Relaxed structures from a DFT study of an ordered monolayer of the carboxylic acid C9H18O2 (R-COOH → RCOO* + ½ H2, R = octyl) on bare Ag(111)

They can include metastable forms, forms that only their symmetry keeps from distorting, and reference structures, such as a clean host or a free molecule. Many lattices were held, and may come from another functional. Learned potentials proposed many of the starting structures, and made any amorphous part.

A free molecule (9 C, 18 H and 2 O atoms), relaxed in rev-vdW-DF2:
29
pbc="F F F"
O -0.389 0.003 -6.13
C 0.397 -0.002 -5.009
O 1.614 -0.005 -5.07
C -0.435 -0.002 -3.752
C 0.397 -0.001 -2.474
C -0.467 -0.005 -1.214
C 0.356 -0.002 0.073
C -0.496 -0.002 1.343
C 0.331 0.004 2.628
C -0.515 -0.001 3.901
C 0.327 0.007 5.176
H 0.222 0.002 -6.898
H -1.104 -0.88 -3.795
H -1.106 0.875 -3.795
H 1.065 -0.879 -2.475
H 1.061 0.88 -2.473
H -1.131 -0.891 -1.222
H -1.136 0.878 -1.222
H 1.024 -0.884 0.081
H 1.02 0.884 0.079
H -1.158 -0.889 1.339
H -1.165 0.878 1.334
H 1.004 -0.875 2.635
H 0.991 0.893 2.633
H -1.173 -0.889 3.895
H -1.186 0.877 3.893
H 0.971 0.899 5.218
H -0.302 0.005 6.08
H 0.983 -0.877 5.222

A free molecule (9 C, 18 H and 2 O atoms), relaxed in rev-vdW-DF2:
29
pbc="F F F"
O -0.817 0.907 -5.408
C -0.144 -0.224 -5.029
O -0.244 -1.274 -5.639
C 0.66 -0.001 -3.776
C -0.225 -0.14 -2.523
C 0.57 0.041 -1.231
C -0.291 -0.096 0.025
C 0.496 0.082 1.323
C -0.365 -0.055 2.579
C 0.42 0.12 3.88
C -0.453 -0.017 5.126
H -1.346 0.664 -6.199
H 1.112 1.003 -3.8
H 1.462 -0.753 -3.756
H -1.037 0.607 -2.568
H -0.704 -1.135 -2.529
H 1.389 -0.702 -1.197
H 1.056 1.035 -1.235
H -0.778 -1.09 0.026
H -1.111 0.646 -0.011
H 1.315 -0.661 1.359
H 0.983 1.075 1.321
H -0.855 -1.047 2.58
H -1.183 0.689 2.544
H 0.91 1.111 3.876
H 1.236 -0.624 3.913
H -1.256 0.739 5.132
H -0.932 -1.009 5.166
H 0.132 0.11 6.049

A slab (20 Ag, 18 C, 34 H and 4 O atoms), relaxed in rev-vdW-DF2 with the first 10 atoms held:
76
Lattice="-7.2064 2.4964 0 0 -4.9927 0 0 0 42" pbc="T T F"
Ag -2.882 -3.328 1
Ag 0 -3.328 1
Ag -4.324 -0.832 1
Ag -1.441 -0.832 1
Ag -5.765 1.664 1
Ag -1.441 -4.161 3.354
Ag -5.765 -1.664 3.354
Ag -2.883 -1.664 3.354
Ag 0 -1.664 3.354
Ag -4.324 0.832 3.354
Ag -4.353 -2.512 5.745
Ag -1.463 -2.528 5.698
Ag -5.768 -0.03 5.726
Ag -2.912 -0.011 5.725
Ag -0.005 -0.045 5.715
Ag -0.043 -3.375 7.985
Ag -1.472 -0.843 7.997
Ag -2.915 -3.368 8.074
Ag -4.348 -0.888 8.125
Ag -5.812 1.598 8.113
O -3.411 -2.217 10.056
O -5.307 0.468 10.105
O -7.105 -0.923 10.178
O -1.615 -0.834 10.205
C -2.453 -1.643 10.7
C -6.112 -0.331 10.702
H -1.799 -3.005 12.14
H -5.304 -1.658 12.094
C -2.292 -2.012 12.164
C -5.836 -0.687 12.152
H -4.061 0.502 12.446
H -0.508 -0.841 12.473
H -3.29 -2.179 12.601
H -6.802 -0.907 12.636
C -1.467 -1.026 12.988
H -1.984 -0.049 13.013
C -5.021 0.316 12.959
H -5.547 1.288 12.978
H -0.673 -2.472 14.388
C -1.226 -1.513 14.417
H -4.24 -1.135 14.36
C -4.791 -0.176 14.389
H -3.055 1.042 14.82
H -6.694 2.215 14.809
H -2.192 -1.744 14.902
H -5.765 -0.409 14.859
H -1.015 -4.552 15.321
H -4.582 -3.227 15.329
C -0.459 -0.515 15.285
C -4.032 0.807 15.281
H -3.256 -0.682 16.64
C -0.225 -1.018 16.709
C -3.815 0.271 16.697
H -6.866 0.528 16.669
H -5.718 -2.267 17.14
H -4.793 0.016 17.145
H -2.095 -3.498 17.167
H -1.198 -1.27 17.171
C -3.071 -3.755 17.619
C -6.687 -2.527 17.607
H -0.046 -4.074 17.667
H -3.631 -2.803 17.685
H -2.299 -0.278 18.945
H -5.879 0.977 18.939
C -2.847 0.678 19.025
C -6.441 1.925 19.017
H -1.113 -3.082 19.496
H -4.718 -1.812 19.462
H -0.202 -0.831 19.485
H -3.822 0.429 19.482
C -2.08 -3.362 19.942
C -5.681 -2.094 19.916
H -2.646 -2.433 20.116
H -6.254 -1.168 20.079
H -1.876 -3.819 20.924
H -5.468 -2.533 20.905

A slab (20 Ag, 18 C, 34 H and 4 O atoms), relaxed in rev-vdW-DF2 with the first 10 atoms held:
76
Lattice="-7.2064 2.4964 0 0 -4.9927 0 0 0 42" pbc="T T F"
Ag -2.882 -3.328 1
Ag 0 -3.328 1
Ag -4.324 -0.832 1
Ag -1.441 -0.832 1
Ag -5.765 1.664 1
Ag -1.441 -4.161 3.354
Ag -5.765 -1.664 3.354
Ag -2.883 -1.664 3.354
Ag 0 -1.664 3.354
Ag -4.324 0.832 3.354
Ag -4.339 -2.54 5.701
Ag -1.448 -2.531 5.713
Ag -5.791 -0.012 5.739
Ag -2.887 -0.049 5.701
Ag -0.013 -0.016 5.744
Ag -2.908 -3.406 7.992
Ag -4.337 -0.876 7.984
Ag -0.039 -3.361 8.116
Ag -1.465 -0.88 8.067
Ag -5.774 1.642 8.111
O -0.942 -2.061 10.046
O -6.243 -2.262 10.117
O -2.718 -3.468 10.201
O -4.434 -0.883 10.178
C -1.892 -2.646 10.691
C -5.433 -1.464 10.706
H -2.552 -1.278 12.122
H -6.237 -0.124 12.086
C -2.056 -2.268 12.153
C -5.708 -1.095 12.153
H -0.282 -4.772 12.452
H -3.843 -3.433 12.475
H -1.06 -2.094 12.59
H -4.742 -0.876 12.638
C -2.878 -3.254 12.98
C -6.526 -2.094 12.961
H -2.364 0.76 12.995
H -6.003 1.925 12.978
H -0.084 -3.137 14.368
C -3.102 -2.775 14.415
H -3.644 -1.81 14.399
C -6.747 -1.604 14.392
H -1.279 -0.321 14.822
H -4.848 0.994 14.808
H -2.129 -2.561 14.894
H -5.768 -1.379 14.859
C -0.3 -0.09 15.281
H -3.324 0.263 15.317
C -3.874 1.222 15.282
H -6.957 1.446 15.323
C -0.511 -4.557 16.701
H -1.062 -3.598 16.654
C -4.102 -3.268 16.707
H -4.656 -2.31 16.669
H -5.832 0.498 17.14
H -3.126 -3.03 17.171
H -6.736 -1.819 17.151
H -2.243 -0.775 17.161
C -1.264 -0.53 17.615
C -4.858 0.744 17.603
H -0.713 -1.488 17.676
H -4.302 -0.211 17.658
H -2.019 -4.004 18.947
H -5.626 -2.747 18.945
C -1.485 0.024 19.024
C -5.089 1.282 19.017
H -0.508 -4.736 19.485
H -4.116 -3.478 19.484
H -3.233 -1.194 19.483
H -6.833 0.048 19.452
C -2.266 -0.922 19.934
C -5.873 0.327 19.915
H -1.711 -1.856 20.113
H -5.312 -0.604 20.097
H -2.473 -0.463 20.915
H -6.094 0.781 20.895

A slab (20 Ag, 18 C, 34 H and 4 O atoms), relaxed in rev-vdW-DF2 with the first 10 atoms held:
76
Lattice="-7.2064 2.4964 0 0 -4.9927 0 0 0 42" pbc="T T F"
Ag -2.882 -3.328 1
Ag 0 -3.328 1
Ag -4.324 -0.832 1
Ag -1.441 -0.832 1
Ag -5.765 1.664 1
Ag -1.441 -4.161 3.354
Ag -5.765 -1.664 3.354
Ag -2.883 -1.664 3.354
Ag 0 -1.664 3.354
Ag -4.324 0.832 3.354
Ag -4.33 -2.546 5.702
Ag -1.455 -2.511 5.746
Ag -5.784 -0.047 5.701
Ag -2.895 -0.033 5.713
Ag -0.03 -0.01 5.741
Ag -4.355 -0.911 7.996
Ag -5.78 1.617 7.981
Ag -2.907 -3.373 8.072
Ag -0.011 -3.348 8.121
Ag -1.485 -0.865 8.116
O -2.368 0.383 10.03
O -0.423 -2.351 10.162
O -4.159 -1.001 10.212
O -5.876 1.598 10.164
C -3.324 -0.181 10.689
C -6.849 0.992 10.717
H -0.427 -0.118 12.065
C -3.478 0.225 12.144
H -3.961 1.222 12.097
C -7.122 1.399 12.154
H -1.72 -2.232 12.493
H -5.285 -0.9 12.503
H -2.478 0.394 12.574
H -6.153 1.615 12.635
H -0.249 -3.051 13.012
C -0.748 -2.064 12.987
H -3.816 -1.723 13.013
C -4.309 -0.735 12.993
C -0.939 -1.548 14.413
H -1.453 -0.568 14.381
C -4.501 -0.232 14.424
H -5.011 0.751 14.402
H -2.711 -2.699 14.885
H -6.282 -1.387 14.861
H -3.515 -0.043 14.887
H -7.155 1.15 14.865
C -1.718 -2.494 15.326
C -5.294 -1.189 15.316
H -1.2 -3.471 15.371
H -4.778 -2.168 15.354
C -1.888 -1.943 16.742
H -2.408 -0.967 16.691
C -5.477 -0.66 16.739
H -5.998 0.316 16.697
H -0.034 -4.317 17.219
H -3.648 -3.093 17.247
H -0.892 -1.727 17.172
H -4.485 -0.449 17.18
H -2.134 -3.847 17.746
C -2.655 -2.873 17.682
H -5.727 -2.576 17.72
C -6.25 -1.602 17.661
H -3.354 -1.324 19.01
H -6.956 -0.068 19.004
C -2.837 -2.298 19.087
C -6.438 -1.042 19.073
H -1.847 -2.078 19.526
H -5.45 -0.826 19.517
H -0.993 0.266 19.557
H -4.594 1.507 19.583
C -0.015 -4.472 19.994
C -3.618 -3.223 20.019
H -3.073 0.829 20.197
H -6.68 2.073 20.16
H -0.197 -4.014 20.98
H -3.803 -2.754 20.999

A slab (12 Ag, 9 C, 17 H and 2 O atoms), relaxed in rev-vdW-DF2 with the first 6 atoms held:
40
Lattice="-4.3238 2.4964 0 0 -4.9927 0 0 0 42" pbc="T T F"
Ag 0 -3.328 1
Ag -1.441 -0.832 1
Ag -2.882 1.664 1
Ag -2.883 -1.664 3.354
Ag 0 -1.664 3.354
Ag -1.441 0.832 3.354
Ag -0.001 -4.985 5.743
Ag -1.442 -2.496 5.736
Ag -2.861 -0.015 5.724
Ag -2.838 -3.327 8.045
Ag -4.316 -0.871 8.066
Ag -1.428 -0.848 8.106
O -3.593 0.34 9.919
O -1.055 -0.837 10.366
C -0.021 -1.474 10.715
H -2.869 -0.814 12.079
C -3.896 1.074 12.164
H -2.978 1.693 12.173
H -0.173 -3.411 12.787
H -0.334 -0.891 12.755
C -3.574 -0.302 12.756
H -1.972 -2.101 14.15
H -2.052 0.429 14.1
C -2.975 -0.182 14.157
C -2.646 -1.523 14.811
H -3.666 0.383 14.814
H -3.571 -2.126 14.901
H -1.07 -0.776 16.09
H -1.004 -3.294 16.215
C -1.999 -1.372 16.187
H -2.667 -0.779 16.842
C -1.676 -2.701 16.866
H -2.603 -3.299 16.961
H -0.106 -1.945 18.145
C -1.033 -2.541 18.244
H -0.032 -4.478 18.3
C -0.718 -3.875 18.917
H -1.705 -1.948 18.891
H -1.635 0.523 19.063
H -0.248 -3.735 19.903

A slab (12 Ag, 9 C, 17 H and 2 O atoms), relaxed in rev-vdW-DF2 with the first 6 atoms held:
40
Lattice="-4.3238 2.4964 0 0 -4.9927 0 0 0 42" pbc="T T F"
Ag 0 -3.328 1
Ag -1.441 -0.832 1
Ag -2.882 1.664 1
Ag -2.883 -1.664 3.354
Ag 0 -1.664 3.354
Ag -1.441 0.832 3.354
Ag -1.422 -2.486 5.742
Ag -2.889 -0.029 5.734
Ag -0.004 0 5.727
Ag -2.885 1.65 8
Ag -4.289 -0.859 8.118
Ag -1.404 -0.864 8.106
O -0.689 -3.283 10.24
O -1.961 -0.175 10.161
C -1.641 -4.027 10.65
H -3.272 -2.83 11.195
C -2.548 -3.475 11.74
H -3.132 0.689 12.167
H -1.188 -1.907 12.337
C -1.859 -2.641 12.818
H -3.453 -1.22 13.06
H -1.232 -3.299 13.446
C -2.876 -1.915 13.696
H -3.607 -2.645 14.095
H -1.473 -0.463 14.475
C -2.248 -1.154 14.862
H -3.754 0.383 15.024
H -1.721 -1.867 15.523
C -3.265 -0.361 15.679
H -4.07 -1.043 16.016
H -1.862 1.026 16.573
C -2.672 0.345 16.898
H -4.17 1.892 17.031
H -2.197 -0.403 17.561
C -3.708 1.137 17.693
H -0.201 -2.042 17.995
H -2.336 -2.459 18.652
C -3.132 -3.169 18.929
H -3.905 -2.607 19.479
H -2.692 1.089 19.623

A slab (12 Ag, 9 C, 17 H and 2 O atoms), relaxed in rev-vdW-DF2 with the first 6 atoms held:
40
Lattice="-4.3238 2.4964 0 0 -4.9927 0 0 0 42" pbc="T T F"
Ag 0 -3.328 1
Ag -1.441 -0.832 1
Ag -2.882 1.664 1
Ag -2.883 -1.664 3.354
Ag 0 -1.664 3.354
Ag -1.441 0.832 3.354
Ag -4.31 -2.501 5.709
Ag -1.449 -2.496 5.749
Ag -2.885 0.013 5.741
Ag -1.426 -0.851 8.043
Ag -4.271 -0.812 8.042
Ag -2.856 -3.327 8.132
O -0.675 -4.476 9.891
O -3.223 1.712 10.42
C -4.262 2.359 10.727
H -1.395 -2.048 12.045
C -0.416 -0.114 12.167
H -1.322 0.508 12.204
C -0.705 -1.514 12.726
H -4.093 0.394 12.746
H -3.961 -2.118 12.779
H -2.318 -3.339 14.109
C -1.315 -1.42 14.126
H -2.24 -0.812 14.074
C -1.643 -2.764 14.771
H -0.628 -0.856 14.788
H -0.72 -3.369 14.861
C -2.29 -2.61 16.148
H -3.214 -2.008 16.05
H -3.3 0.468 16.182
H -1.619 -2.021 16.803
C -2.623 1.058 16.83
H -1.701 0.452 16.928
H -4.192 1.823 18.104
C -3.263 1.232 18.208
H -4.256 -0.709 18.29
H -2.592 -3.158 18.846
C -3.572 -0.094 18.899
H -2.653 -0.682 19.053
H -4.042 0.058 19.883

A slab (28 Ag, 18 C, 34 H and 4 O atoms), relaxed in rev-vdW-DF2 with the first 14 atoms held:
84
Lattice="-10.089 -2.4964 0 0 -4.9927 0 0 0 42" pbc="T T F"
Ag -7.206 -5.825 1
Ag -4.324 -5.825 1
Ag -8.648 -3.328 1
Ag -5.765 -3.328 1
Ag -2.882 -3.328 1
Ag 0 -3.328 1
Ag -1.441 -0.832 1
Ag -8.648 -6.657 3.354
Ag -7.206 -4.161 3.354
Ag -4.324 -4.161 3.354
Ag -1.441 -4.161 3.354
Ag -5.765 -1.664 3.354
Ag -2.883 -1.664 3.354
Ag 0 -1.664 3.354
Ag -8.681 -5.022 5.705
Ag -5.802 -5.021 5.741
Ag -2.914 -4.991 5.741
Ag -7.234 -2.505 5.682
Ag -4.342 -2.489 5.728
Ag -1.463 -2.512 5.742
Ag -0.062 -0.018 5.739
Ag -8.668 -3.389 7.969
Ag -5.79 -3.324 8.032
Ag -7.231 -5.815 8.084
Ag -4.379 -5.792 8.102
Ag -2.924 -3.341 8.086
Ag -0.027 -3.34 8.103
Ag -1.473 -0.829 8.126
O -7.676 -2.122 9.944
O -2.238 -1.994 10.054
O -9.785 -6.35 10.299
O -4.178 -5.846 10.359
C -8.798 -7.096 10.584
C -3.256 -1.631 10.756
H -7.253 -4.379 11.33
H -9.707 -3.849 11.333
C -8.97 -3.107 11.707
H -2.126 -3.947 11.886
H -4.359 -2.778 12.141
C -7.698 -3.811 12.168
C -3.401 -2.221 12.153
H -6.943 -3.058 12.46
H -9.472 -2.593 12.544
C -2.266 -3.129 12.617
H -1.313 -2.57 12.613
H -3.561 -1.38 12.852
H -8.701 -5.521 13.023
H -6.21 -5.972 13.109
C -7.979 -4.745 13.341
H -1.307 -0.482 13.78
C -6.727 -5.41 13.91
H -3.49 -4.251 14.011
C -2.526 -3.703 14.012
H -8.484 -4.181 14.15
H -6.017 -4.625 14.239
C -1.415 -4.635 14.495
H -0.45 -4.091 14.473
H -2.651 -2.875 14.738
H -7.722 -2.145 14.747
H -5.24 -2.535 14.986
C -7.043 -6.332 15.087
C -5.809 -1.958 15.74
H -0.417 -1.976 15.658
H -7.609 -5.763 15.85
C -1.639 -5.197 15.899
H -2.6 -0.755 15.927
H -5.131 -6.143 16.081
H -9.638 -3.078 16.313
C -0.512 -1.127 16.364
H -1.747 -4.361 16.616
H -6.808 -3.68 16.578
H -4.305 -4.031 16.881
C -6.147 -2.864 16.925
H -9.551 -5.941 17.553
C -4.909 -3.452 17.599
H -6.737 -2.288 17.663
H -1.668 -2.217 17.83
C -0.709 -1.668 17.781
H -4.263 -2.655 18.004
C -9.657 -5.078 18.231
H -8.696 -4.537 18.23
H -5.176 -4.123 18.432
H -0.807 -0.819 18.482
H -9.823 -5.468 19.247

A slab (28 Ag, 18 C, 34 H and 4 O atoms), relaxed in rev-vdW-DF2 with the first 14 atoms held:
84
Lattice="-10.089 -2.4964 0 0 -4.9927 0 0 0 42" pbc="T T F"
Ag -7.206 -5.825 1
Ag -4.324 -5.825 1
Ag -8.648 -3.328 1
Ag -5.765 -3.328 1
Ag -2.882 -3.328 1
Ag 0 -3.328 1
Ag -1.441 -0.832 1
Ag -8.648 -6.657 3.354
Ag -7.206 -4.161 3.354
Ag -4.324 -4.161 3.354
Ag -1.441 -4.161 3.354
Ag -5.765 -1.664 3.354
Ag -2.883 -1.664 3.354
Ag 0 -1.664 3.354
Ag -8.681 -5.023 5.705
Ag -5.803 -5.022 5.741
Ag -2.916 -4.993 5.741
Ag -7.235 -2.506 5.682
Ag -4.343 -2.491 5.727
Ag -1.463 -2.512 5.74
Ag -0.063 -0.019 5.739
Ag -8.671 -3.392 7.969
Ag -5.792 -3.326 8.032
Ag -7.232 -5.818 8.084
Ag -4.38 -5.791 8.102
Ag -2.925 -3.345 8.079
Ag -0.028 -3.343 8.103
Ag -1.476 -0.833 8.128
O -7.677 -2.127 9.944
O -2.26 -2.028 10.044
O -9.784 -6.35 10.3
O -4.202 -5.887 10.359
C -8.798 -7.1 10.583
C -3.279 -1.675 10.749
H -7.264 -4.392 11.321
H -9.714 -3.848 11.336
C -8.972 -3.11 11.707
H -2.169 -4.016 11.852
H -4.387 -2.829 12.123
C -3.425 -2.28 12.139
C -7.701 -3.82 12.161
H -6.94 -3.071 12.447
H -9.466 -2.593 12.546
C -2.296 -3.202 12.589
H -1.337 -2.653 12.583
H -3.575 -1.446 12.848
H -8.704 -5.527 13.025
H -6.209 -5.978 13.098
C -7.979 -4.752 13.337
H -1.344 -0.566 13.735
C -6.725 -5.416 13.902
H -3.521 -4.325 13.981
C -2.554 -3.783 13.981
H -8.479 -4.185 14.146
H -6.015 -4.631 14.228
H -0.479 -4.183 14.434
C -1.446 -4.724 14.455
H -2.671 -2.959 14.712
H -7.707 -2.159 14.741
H -5.218 -2.522 14.983
C -7.035 -6.339 15.079
H -0.45 -2.072 15.603
C -5.797 -1.954 15.737
H -7.607 -5.773 15.84
C -1.667 -5.291 15.857
H -2.629 -0.847 15.886
H -5.131 -6.132 16.083
H -9.665 -3.178 16.259
C -0.54 -1.226 16.313
H -1.77 -4.458 16.578
H -6.775 -3.694 16.563
H -4.269 -4.008 16.884
C -6.129 -2.868 16.917
H -9.573 -6.046 17.488
C -4.886 -3.439 17.598
H -6.733 -2.303 17.653
C -0.728 -1.772 17.729
H -1.687 -2.322 17.782
H -4.257 -2.631 18.008
C -9.672 -5.183 18.167
H -8.711 -4.642 18.157
H -5.148 -4.114 18.429
H -0.823 -0.926 18.435
H -9.827 -5.573 19.185

A slab (28 Ag, 18 C, 34 H and 4 O atoms), relaxed in rev-vdW-DF2 with the first 14 atoms held:
84
Lattice="-5.7651 -4.9927 0 1.4413 -7.4891 0 0 0 42" pbc="T T F"
Ag -4.324 -10.818 1
Ag -2.882 -8.321 1
Ag 0 -8.321 1
Ag -4.324 -5.825 1
Ag -1.441 -5.825 1
Ag -2.882 -3.328 1
Ag 0 -3.328 1
Ag -4.324 -9.153 3.354
Ag -1.441 -9.153 3.354
Ag -2.883 -6.657 3.354
Ag 0 -6.657 3.354
Ag -4.324 -4.161 3.354
Ag -1.441 -4.161 3.354
Ag 0 -1.664 3.354
Ag -2.922 -9.977 5.712
Ag -4.358 -7.465 5.705
Ag -1.473 -7.459 5.74
Ag 1.401 -7.48 5.708
Ag -2.892 -4.99 5.733
Ag -0.026 -4.995 5.729
Ag -1.465 -2.485 5.704
Ag -0.104 -8.304 8.034
Ag -4.33 -5.817 8.042
Ag -2.937 -3.295 8.04
Ag -0.066 -3.297 8.011
Ag -4.351 -10.839 8.071
Ag -2.942 -8.306 8.063
Ag -1.483 -5.774 8.186
O -5.234 -4.837 10.008
O -5.017 -8.727 10.059
O 0.116 -8.617 10.242
O -0.764 -5.409 10.361
C -0.253 -0.618 10.683
C 0.173 -4.649 10.757
H -3.119 -10.521 11.596
H -3.652 -6.712 11.617
H -3.164 -8.8 11.988
H -3.656 -5.01 12.063
C 0.155 -0.948 12.106
C 0.686 -4.815 12.181
C -3.548 -9.786 12.301
C -4.098 -5.986 12.322
H -0.326 -1.901 12.376
H 0.265 -5.747 12.587
H 1.143 -7.669 12.761
H 0.256 -3.989 12.779
H -2.541 -3.286 13.205
H -1.734 -7.024 13.301
C -3.093 -10.106 13.726
H -1.186 -9.078 13.675
C -3.738 -6.362 13.757
H -1.842 -5.335 13.79
C -1.576 -10.082 13.925
H -3.478 -11.101 14.019
H -4.144 -7.363 13.995
C -2.234 -6.343 14.017
H -3.56 -9.392 14.431
H -4.238 -5.664 14.458
H -0.61 -3.657 14.905
H 0.141 -7.408 15.017
C -1.863 -6.725 15.449
C -2.612 -2.968 15.352
H -0.693 -1.957 15.366
H 0.049 -5.708 15.475
H -3.011 -3.971 15.591
C -1.104 -2.955 15.604
H -2.263 -7.73 15.677
C -0.358 -6.707 15.714
H -1.662 -9.767 16.065
H -2.367 -6.037 16.155
H -4.49 -9.06 16.589
H -5.191 -5.306 16.688
C -0.729 -3.332 17.039
H -4.531 -7.368 17.12
H -3.793 -11.11 17.24
C 0.012 -7.078 17.151
C -4.985 -8.358 17.28
H -1.167 -4.318 17.277
C -4.244 -12.103 17.39
H -0.428 -8.063 17.391
H -1.2 -2.619 17.74
H -0.46 -6.361 17.847
H -4.743 -8.676 18.308
H -5.439 -4.944 18.412
